Relaxed structures from a DFT study of SiOC(CH3)(CHC(CH3)(O)) adsorbed on Si-terminated MnP-type RhSi(011) (axes b < a < c)

They can include metastable forms and reference structures, such as a clean host or a free molecule. Learned potentials proposed many of the starting structures, and made any amorphous part.

A slab (C5H7O2Rh48Si49), relaxed in rev-vdW-DF2 with the first 48 atoms held:
111
Lattice="13.2151 0 0 -5.5688 11.9845 0 0 0 25" pbc="T T F"
Si 12.645 1.027 6
Si 5.431 1.414 6
Si 7.949 4.023 6
Si 0.735 4.41 6
Si 3.253 7.019 6
Si 9.255 7.406 6
Si -1.443 10.016 6
Si 4.559 10.403 6
Rh 10.353 0.718 6.726
Rh 1.421 2.201 6.726
Rh 5.657 3.714 6.726
Rh 9.94 5.197 6.726
Rh 0.961 6.71 6.726
Rh 5.244 8.194 6.726
Rh -3.735 9.707 6.726
Rh 0.548 11.19 6.726
Rh 3.475 0.243 6.992
Rh 7.711 1.756 6.992
Rh -1.221 3.239 6.992
Rh 3.015 4.752 6.992
Rh 7.298 6.235 6.992
Rh -1.681 7.748 6.992
Rh 2.602 9.231 6.992
Rh 6.838 10.744 6.992
Si 3.701 2.543 7.718
Si 9.702 2.93 7.718
Si -0.995 5.539 7.718
Si 5.006 5.926 7.718
Si 7.524 8.535 7.718
Si 0.31 8.922 7.718
Si 2.828 11.531 7.718
Si -4.386 11.918 7.718
Si 0.161 2.173 8.795
Si 6.162 2.559 8.795
Si 8.68 5.169 8.795
Si 1.466 5.556 8.795
Si 3.984 8.165 8.795
Si -3.23 8.552 8.795
Si -0.712 11.161 8.795
Si 5.289 11.548 8.795
Rh 6.848 0.35 9.521
Rh 11.084 1.863 9.521
Rh 2.152 3.346 9.521
Rh 6.388 4.859 9.521
Rh -2.544 6.343 9.521
Rh 1.692 7.856 9.521
Rh 5.975 9.339 9.521
Rh -3.004 10.852 9.521
Rh 8.439 2.916 9.745
Rh -0.474 4.394 9.736
Rh 3.744 5.912 9.74
Rh 8.046 7.386 9.734
Rh -0.944 8.928 9.74
Rh 3.354 10.392 9.71
Rh 7.569 11.909 9.73
Rh 4.203 1.39 9.763
Si 9.116 0.712 10.504
Si 1.905 1.088 10.488
Si 4.439 3.694 10.512
Si 10.452 4.079 10.49
Si -0.254 6.708 10.504
Si 5.75 7.067 10.475
Si 8.255 9.698 10.469
Si 1.069 10.073 10.46
Si 5.676 0.492 11.513
Si 11.709 0.808 11.667
Si 0.904 3.495 11.658
Si 7 3.742 11.699
Si 9.451 6.454 11.667
Si 2.274 6.811 11.714
Si 4.718 9.438 11.651
Si -2.403 9.797 11.652
Rh -1.654 7.592 12.245
Rh 2.406 9.172 12.179
Rh 6.831 10.565 12.238
Rh 7.696 1.552 12.316
Rh -1.376 3.172 12.284
Rh 3.045 4.567 12.267
Rh 7.133 6.134 12.255
Rh 3.335 0.13 12.445
Rh 0.734 1.165 12.525
Rh 9.245 4.171 12.502
Rh 0.339 5.671 12.527
Rh 4.531 7.144 12.494
Rh 8.829 8.626 12.487
Rh -0.183 10.253 12.475
Rh 4.148 11.605 12.48
Rh 4.992 2.538 12.705
Si 6.527 8.322 13.014
Si 9.926 1.934 13.055
Si 2.65 2.402 13.08
Si 5.254 4.922 13.076
Si -1.968 5.37 13.066
Si -4.188 10.916 13.082
Si 0.532 8.05 13.287
Si 1.962 11.206 13.38
Si 5.131 0.325 13.918
O 0.463 8.315 14.945
C 1.559 11.342 15.304
O 0.125 11.783 15.382
H 7.764 1.429 15.48
C 1.422 8.755 15.821
H 9.013 0.237 15.928
C 7.936 0.462 15.974
H 2.436 6.883 15.97
C 1.823 10.036 15.998
C 1.967 7.625 16.639
H 2.566 10.132 16.795
H 7.637 0.545 17.032
H 1.15 7.109 17.166
H 2.711 7.966 17.369

A slab (C5H7O2Rh48Si49), relaxed in rev-vdW-DF2 with the first 48 atoms held:
111
Lattice="13.2151 0 0 -5.5688 11.9845 0 0 0 25" pbc="T T F"
Si 12.645 1.027 6
Si 5.431 1.414 6
Si 7.949 4.023 6
Si 0.735 4.41 6
Si 3.253 7.019 6
Si 9.255 7.406 6
Si -1.443 10.016 6
Si 4.559 10.403 6
Rh 10.353 0.718 6.726
Rh 1.421 2.201 6.726
Rh 5.657 3.714 6.726
Rh 9.94 5.197 6.726
Rh 0.961 6.71 6.726
Rh 5.244 8.194 6.726
Rh -3.735 9.707 6.726
Rh 0.548 11.19 6.726
Rh 3.475 0.243 6.992
Rh 7.711 1.756 6.992
Rh -1.221 3.239 6.992
Rh 3.015 4.752 6.992
Rh 7.298 6.235 6.992
Rh -1.681 7.748 6.992
Rh 2.602 9.231 6.992
Rh 6.838 10.744 6.992
Si 3.701 2.543 7.718
Si 9.702 2.93 7.718
Si -0.995 5.539 7.718
Si 5.006 5.926 7.718
Si 7.524 8.535 7.718
Si 0.31 8.922 7.718
Si 2.828 11.531 7.718
Si -4.386 11.918 7.718
Si 0.161 2.173 8.795
Si 6.162 2.559 8.795
Si 8.68 5.169 8.795
Si 1.466 5.556 8.795
Si 3.984 8.165 8.795
Si -3.23 8.552 8.795
Si -0.712 11.161 8.795
Si 5.289 11.548 8.795
Rh 6.848 0.35 9.521
Rh 11.084 1.863 9.521
Rh 2.152 3.346 9.521
Rh 6.388 4.859 9.521
Rh -2.544 6.343 9.521
Rh 1.692 7.856 9.521
Rh 5.975 9.339 9.521
Rh -3.004 10.852 9.521
Rh 4.223 1.398 9.73
Rh 8.44 2.916 9.703
Rh 3.745 5.915 9.736
Rh 8.049 7.391 9.735
Rh -0.954 8.912 9.731
Rh 3.359 10.385 9.732
Rh -0.486 4.384 9.767
Rh 7.576 11.919 9.752
Si 9.133 0.709 10.478
Si 1.925 1.092 10.484
Si 4.431 3.701 10.479
Si 10.429 4.07 10.47
Si -0.271 6.709 10.476
Si 5.758 7.07 10.474
Si 8.248 9.699 10.492
Si 1.052 10.084 10.493
Si 0.931 3.452 11.627
Si 7.026 3.775 11.648
Si 5.629 0.432 11.697
Si 11.622 0.779 11.651
Si 9.445 6.449 11.664
Si 2.305 6.784 11.665
Si 4.732 9.417 11.654
Si -2.386 9.784 11.668
Rh 3.291 0.178 12.249
Rh 7.704 1.557 12.17
Rh 2.404 9.137 12.223
Rh 3.012 4.568 12.27
Rh 7.152 6.149 12.255
Rh -1.685 7.572 12.269
Rh 6.83 10.559 12.273
Rh -1.349 3.092 12.405
Rh 5.022 2.628 12.493
Rh 9.256 4.13 12.493
Rh 0.307 5.618 12.476
Rh 4.543 7.141 12.49
Rh 8.839 8.63 12.512
Rh -0.163 10.169 12.503
Rh 4.112 11.545 12.463
Rh 0.698 1.155 12.678
Si 2.744 2.346 13.046
Si 5.255 4.93 13.03
Si 0.541 7.943 13.047
Si 6.536 8.322 13.046
Si -2 5.344 13.054
Si -4.153 10.921 13.078
Si 9.802 1.903 13.264
Si 1.831 11.361 13.273
Si -0.633 2.05 14.329
H 3.015 8.86 14.926
O 2.048 11.388 14.981
C 10.093 1.326 15.103
C 4.438 11.794 15.088
C 3.347 10.969 15.199
H 5.398 11.312 15.288
O 11.492 1.608 15.473
C 3.471 9.552 15.655
H 4.519 9.266 15.816
H 8.132 1.771 15.88
C 9.182 1.991 16.118
H 9.326 3.081 16.101
H 2.919 9.44 16.602
H 9.402 1.615 17.13

A slab (C5H7O2Rh48Si49), relaxed in rev-vdW-DF2 with the first 48 atoms held:
111
Lattice="13.2151 0 0 -5.5688 11.9845 0 0 0 25" pbc="T T F"
Si 12.645 1.027 6
Si 5.431 1.414 6
Si 7.949 4.023 6
Si 0.735 4.41 6
Si 3.253 7.019 6
Si 9.255 7.406 6
Si -1.443 10.016 6
Si 4.559 10.403 6
Rh 10.353 0.718 6.726
Rh 1.421 2.201 6.726
Rh 5.657 3.714 6.726
Rh 9.94 5.197 6.726
Rh 0.961 6.71 6.726
Rh 5.244 8.194 6.726
Rh -3.735 9.707 6.726
Rh 0.548 11.19 6.726
Rh 3.475 0.243 6.992
Rh 7.711 1.756 6.992
Rh -1.221 3.239 6.992
Rh 3.015 4.752 6.992
Rh 7.298 6.235 6.992
Rh -1.681 7.748 6.992
Rh 2.602 9.231 6.992
Rh 6.838 10.744 6.992
Si 3.701 2.543 7.718
Si 9.702 2.93 7.718
Si -0.995 5.539 7.718
Si 5.006 5.926 7.718
Si 7.524 8.535 7.718
Si 0.31 8.922 7.718
Si 2.828 11.531 7.718
Si -4.386 11.918 7.718
Si 0.161 2.173 8.795
Si 6.162 2.559 8.795
Si 8.68 5.169 8.795
Si 1.466 5.556 8.795
Si 3.984 8.165 8.795
Si -3.23 8.552 8.795
Si -0.712 11.161 8.795
Si 5.289 11.548 8.795
Rh 6.848 0.35 9.521
Rh 11.084 1.863 9.521
Rh 2.152 3.346 9.521
Rh 6.388 4.859 9.521
Rh -2.544 6.343 9.521
Rh 1.692 7.856 9.521
Rh 5.975 9.339 9.521
Rh -3.004 10.852 9.521
Rh 4.22 1.393 9.733
Rh 8.451 2.922 9.738
Rh 3.748 5.917 9.742
Rh 8.047 7.387 9.733
Rh -0.949 8.918 9.739
Rh 7.576 11.899 9.746
Rh -0.477 4.388 9.75
Rh 3.36 10.406 9.766
Si 9.111 0.72 10.51
Si 1.927 1.084 10.505
Si 4.431 3.7 10.485
Si 10.448 4.082 10.515
Si -0.273 6.709 10.482
Si 5.757 7.075 10.483
Si 8.266 9.699 10.472
Si 1.059 10.073 10.493
Si 11.707 0.833 11.483
Si 5.618 0.467 11.67
Si 0.924 3.443 11.674
Si 7.035 3.772 11.678
Si 9.444 6.441 11.669
Si 2.321 6.791 11.668
Si 4.759 9.445 11.658
Si -2.413 9.814 11.695
Rh 3.287 0.193 12.265
Rh 7.749 1.556 12.305
Rh -1.359 3.152 12.317
Rh 3.008 4.562 12.273
Rh 7.144 6.151 12.266
Rh -1.693 7.587 12.276
Rh 2.455 9.169 12.297
Rh 6.8 10.591 12.371
Rh 5.017 2.633 12.501
Rh 9.26 4.146 12.542
Rh 0.317 5.641 12.494
Rh 4.545 7.155 12.506
Rh 8.819 8.635 12.456
Rh -0.161 10.167 12.511
Rh 0.643 1.126 12.636
Rh 4.219 11.622 12.578
Si 5.245 4.936 13.036
Si 0.545 7.949 13.028
Si 2.694 2.329 13.082
Si -1.979 5.351 13.066
Si 6.542 8.324 13.074
Si 1.854 11.333 13.066
Si 9.985 1.944 13.215
Si -4.117 10.923 13.283
Si 11.882 0.354 13.963
O -4.029 10.743 15.011
H -3.17 8.213 15.184
H 4.409 10.157 15.415
O 6.551 11.775 15.616
C -4.44 9.775 15.805
C -3.416 8.75 16.128
C 6.383 10.539 16.051
C 7.448 9.646 16.223
H -2.481 9.235 16.446
C 4.982 10.154 16.367
H 7.211 8.729 16.766
H 4.904 9.161 16.822
H 9.464 8.027 16.88
H 4.511 10.912 17.012

A slab (C5H7O2Rh48Si49), relaxed in rev-vdW-DF2 with the first 48 atoms held:
111
Lattice="13.2151 0 0 -5.5688 11.9845 0 0 0 25" pbc="T T F"
Si 12.645 1.027 6
Si 5.431 1.414 6
Si 7.949 4.023 6
Si 0.735 4.41 6
Si 3.253 7.019 6
Si 9.255 7.406 6
Si -1.443 10.016 6
Si 4.559 10.403 6
Rh 10.353 0.718 6.726
Rh 1.421 2.201 6.726
Rh 5.657 3.714 6.726
Rh 9.94 5.197 6.726
Rh 0.961 6.71 6.726
Rh 5.244 8.194 6.726
Rh -3.735 9.707 6.726
Rh 0.548 11.19 6.726
Rh 3.475 0.243 6.992
Rh 7.711 1.756 6.992
Rh -1.221 3.239 6.992
Rh 3.015 4.752 6.992
Rh 7.298 6.235 6.992
Rh -1.681 7.748 6.992
Rh 2.602 9.231 6.992
Rh 6.838 10.744 6.992
Si 3.701 2.543 7.718
Si 9.702 2.93 7.718
Si -0.995 5.539 7.718
Si 5.006 5.926 7.718
Si 7.524 8.535 7.718
Si 0.31 8.922 7.718
Si 2.828 11.531 7.718
Si -4.386 11.918 7.718
Si 0.161 2.173 8.795
Si 6.162 2.559 8.795
Si 8.68 5.169 8.795
Si 1.466 5.556 8.795
Si 3.984 8.165 8.795
Si -3.23 8.552 8.795
Si -0.712 11.161 8.795
Si 5.289 11.548 8.795
Rh 6.848 0.35 9.521
Rh 11.084 1.863 9.521
Rh 2.152 3.346 9.521
Rh 6.388 4.859 9.521
Rh -2.544 6.343 9.521
Rh 1.692 7.856 9.521
Rh 5.975 9.339 9.521
Rh -3.004 10.852 9.521
Rh 4.216 1.391 9.737
Rh 8.451 2.925 9.741
Rh -0.477 4.388 9.745
Rh 3.753 5.919 9.746
Rh -0.951 8.916 9.734
Rh 7.579 11.916 9.721
Rh 8.067 7.406 9.768
Rh 3.355 10.403 9.76
Si 8.282 9.714 10.446
Si 9.121 0.714 10.501
Si 1.916 1.083 10.532
Si 4.432 3.699 10.487
Si 10.451 4.08 10.509
Si -0.27 6.706 10.476
Si 5.762 7.065 10.51
Si 1.054 10.073 10.486
Si 11.709 0.85 11.511
Si 4.74 9.413 11.649
Si 5.61 0.459 11.667
Si 0.92 3.426 11.678
Si 7.018 3.78 11.68
Si 9.424 6.419 11.682
Si 2.32 6.778 11.665
Si -2.427 9.791 11.684
Rh 6.776 10.556 12.172
Rh 3.287 0.177 12.274
Rh 7.745 1.552 12.286
Rh -1.364 3.156 12.315
Rh 3.007 4.552 12.27
Rh 7.118 6.135 12.306
Rh -1.692 7.573 12.253
Rh 2.449 9.162 12.284
Rh 5.013 2.623 12.501
Rh 9.249 4.138 12.537
Rh 0.318 5.63 12.486
Rh 4.536 7.155 12.526
Rh 8.77 8.568 12.489
Rh -0.168 10.154 12.5
Rh 4.219 11.618 12.594
Rh 0.631 1.098 12.678
Si 0.541 7.94 13.022
Si 9.981 1.934 13.145
Si 2.692 2.313 13.088
Si 5.24 4.925 13.071
Si -1.978 5.342 13.054
Si 1.849 11.325 13.056
Si 6.516 8.353 13.175
Si -4.12 10.906 13.235
Si 6.4 11.971 13.995
C 8.686 9.006 14.713
O -4.133 10.361 14.835
H -2.533 8.251 15.043
C 7.263 8.759 15.165
H 9.397 7.034 15.281
C -3.551 8.091 15.421
O 6.379 10.995 15.435
H 4.17 9.515 15.519
H 7.115 7.753 15.574
C 6.29 9.68 15.59
C 5 9.22 16.187
H 4.971 8.134 16.337
H -3.568 8.325 16.504
H 4.84 9.732 17.148

A slab (C5H7O2Rh48Si49), relaxed in rev-vdW-DF2 with the first 48 atoms held:
111
Lattice="13.2151 0 0 -5.5688 11.9845 0 0 0 25" pbc="T T F"
Si 12.645 1.027 6
Si 5.431 1.414 6
Si 7.949 4.023 6
Si 0.735 4.41 6
Si 3.253 7.019 6
Si 9.255 7.406 6
Si -1.443 10.016 6
Si 4.559 10.403 6
Rh 10.353 0.718 6.726
Rh 1.421 2.201 6.726
Rh 5.657 3.714 6.726
Rh 9.94 5.197 6.726
Rh 0.961 6.71 6.726
Rh 5.244 8.194 6.726
Rh -3.735 9.707 6.726
Rh 0.548 11.19 6.726
Rh 3.475 0.243 6.992
Rh 7.711 1.756 6.992
Rh -1.221 3.239 6.992
Rh 3.015 4.752 6.992
Rh 7.298 6.235 6.992
Rh -1.681 7.748 6.992
Rh 2.602 9.231 6.992
Rh 6.838 10.744 6.992
Si 3.701 2.543 7.718
Si 9.702 2.93 7.718
Si -0.995 5.539 7.718
Si 5.006 5.926 7.718
Si 7.524 8.535 7.718
Si 0.31 8.922 7.718
Si 2.828 11.531 7.718
Si -4.386 11.918 7.718
Si 0.161 2.173 8.795
Si 6.162 2.559 8.795
Si 8.68 5.169 8.795
Si 1.466 5.556 8.795
Si 3.984 8.165 8.795
Si -3.23 8.552 8.795
Si -0.712 11.161 8.795
Si 5.289 11.548 8.795
Rh 6.848 0.35 9.521
Rh 11.084 1.863 9.521
Rh 2.152 3.346 9.521
Rh 6.388 4.859 9.521
Rh -2.544 6.343 9.521
Rh 1.692 7.856 9.521
Rh 5.975 9.339 9.521
Rh -3.004 10.852 9.521
Rh 4.224 1.394 9.737
Rh -0.478 4.389 9.73
Rh 3.746 5.92 9.728
Rh -0.954 8.92 9.713
Rh 3.349 10.386 9.727
Rh 7.568 11.907 9.735
Rh 8.461 2.944 9.761
Rh 8.024 7.379 9.767
Si 9.123 0.714 10.494
Si 1.93 1.073 10.48
Si 4.439 3.708 10.466
Si 10.461 4.082 10.528
Si -0.264 6.723 10.462
Si 5.726 7.077 10.492
Si 8.256 9.69 10.494
Si 1.061 10.061 10.486
Si 9.488 6.46 11.517
Si 4.714 9.471 11.647
Si 5.625 0.45 11.676
Si 11.697 0.816 11.674
Si 0.889 3.419 11.657
Si 7.021 3.815 11.672
Si 2.273 6.817 11.709
Si -2.401 9.748 11.674
Rh 3.002 4.568 12.217
Rh -1.689 7.556 12.195
Rh 3.308 0.142 12.262
Rh 7.723 1.6 12.285
Rh -1.424 3.199 12.303
Rh 2.438 9.155 12.255
Rh 6.859 10.559 12.253
Rh 0.321 5.587 12.388
Rh 0.712 1.151 12.505
Rh 5.01 2.632 12.483
Rh 7.158 6.13 12.467
Rh 4.546 7.151 12.525
Rh -0.165 10.127 12.479
Rh 4.15 11.645 12.514
Rh 9.236 4.292 12.602
Rh 8.806 8.54 12.666
Si 2.715 2.333 13.018
Si 9.929 1.987 13.082
Si 5.198 4.92 13.071
Si 6.46 8.398 13.077
Si -4.143 10.906 13.072
Si 1.833 11.308 13.056
Si 0.484 7.897 13.249
Si -1.811 5.407 13.412
Si 8.953 6.407 13.921
O 0.569 7.513 14.884
C -2.134 5.798 15.341
O 9.598 6.075 15.399
H 10.767 3.691 15.793
C -0.426 7.764 15.805
C -1.537 7.025 15.977
H -0.08 9.865 15.99
H -0.829 4.321 16.214
C -1.904 4.558 16.196
C -0.116 8.971 16.637
H -2.176 7.372 16.797
H 0.878 8.869 17.098
H 10.973 4.742 17.228
H -0.865 9.132 17.422

A slab (C5H7O2Rh48Si49), relaxed in rev-vdW-DF2 with the first 48 atoms held:
111
Lattice="13.2151 0 0 -5.5688 11.9845 0 0 0 25" pbc="T T F"
Si 12.645 1.027 6
Si 5.431 1.414 6
Si 7.949 4.023 6
Si 0.735 4.41 6
Si 3.253 7.019 6
Si 9.255 7.406 6
Si -1.443 10.016 6
Si 4.559 10.403 6
Rh 10.353 0.718 6.726
Rh 1.421 2.201 6.726
Rh 5.657 3.714 6.726
Rh 9.94 5.197 6.726
Rh 0.961 6.71 6.726
Rh 5.244 8.194 6.726
Rh -3.735 9.707 6.726
Rh 0.548 11.19 6.726
Rh 3.475 0.243 6.992
Rh 7.711 1.756 6.992
Rh -1.221 3.239 6.992
Rh 3.015 4.752 6.992
Rh 7.298 6.235 6.992
Rh -1.681 7.748 6.992
Rh 2.602 9.231 6.992
Rh 6.838 10.744 6.992
Si 3.701 2.543 7.718
Si 9.702 2.93 7.718
Si -0.995 5.539 7.718
Si 5.006 5.926 7.718
Si 7.524 8.535 7.718
Si 0.31 8.922 7.718
Si 2.828 11.531 7.718
Si -4.386 11.918 7.718
Si 0.161 2.173 8.795
Si 6.162 2.559 8.795
Si 8.68 5.169 8.795
Si 1.466 5.556 8.795
Si 3.984 8.165 8.795
Si -3.23 8.552 8.795
Si -0.712 11.161 8.795
Si 5.289 11.548 8.795
Rh 6.848 0.35 9.521
Rh 11.084 1.863 9.521
Rh 2.152 3.346 9.521
Rh 6.388 4.859 9.521
Rh -2.544 6.343 9.521
Rh 1.692 7.856 9.521
Rh 5.975 9.339 9.521
Rh -3.004 10.852 9.521
Rh 4.223 1.391 9.725
Rh 8.444 2.921 9.729
Rh -0.474 4.39 9.737
Rh 3.745 5.918 9.733
Rh 8.043 7.377 9.711
Rh -0.949 8.922 9.734
Rh 7.569 11.902 9.738
Rh 3.354 10.398 9.764
Si 8.276 9.687 10.444
Si 9.13 0.712 10.481
Si 1.941 1.073 10.477
Si 4.428 3.7 10.486
Si 10.449 4.078 10.486
Si -0.271 6.708 10.475
Si 5.759 7.076 10.476
Si 1.056 10.066 10.501
Si 11.688 0.821 11.603
Si 4.737 9.381 11.644
Si 5.602 0.451 11.669
Si 0.919 3.457 11.676
Si 7.003 3.768 11.664
Si 9.426 6.443 11.654
Si 2.302 6.782 11.665
Si -2.439 9.814 11.718
Rh 7.726 1.553 12.249
Rh 7.119 6.14 12.218
Rh -1.701 7.582 12.244
Rh 6.77 10.572 12.25
Rh 3.301 0.17 12.257
Rh -1.386 3.159 12.284
Rh 3.011 4.562 12.266
Rh 2.438 9.149 12.298
Rh 8.795 8.609 12.418
Rh 0.689 1.141 12.458
Rh 5.017 2.629 12.502
Rh 9.23 4.161 12.504
Rh 0.304 5.636 12.492
Rh 4.528 7.143 12.465
Rh -0.172 10.149 12.517
Rh 4.141 11.6 12.675
Si -1.993 5.351 13.039
Si 0.532 7.936 13.048
Si 9.928 1.97 13.056
Si 2.695 2.314 13.054
Si 5.247 4.938 13.057
Si 1.813 11.321 13.092
Si 6.568 8.255 13.277
Si -4.214 10.929 13.259
Si 5.647 10.841 14.224
O -4.228 10.722 14.94
C 6.646 8.589 15.219
H -1.983 9.324 15.159
C -4.1 9.447 15.456
O 6.028 9.905 15.51
C 8.105 8.544 15.566
H 4.794 7.59 15.734
H 6.243 6.557 15.841
C 5.854 7.569 16.026
H 8.412 7.586 15.996
C -2.72 9.184 15.969
H -2.617 8.17 16.375
H -2.475 9.916 16.756
H 5.936 7.789 17.102
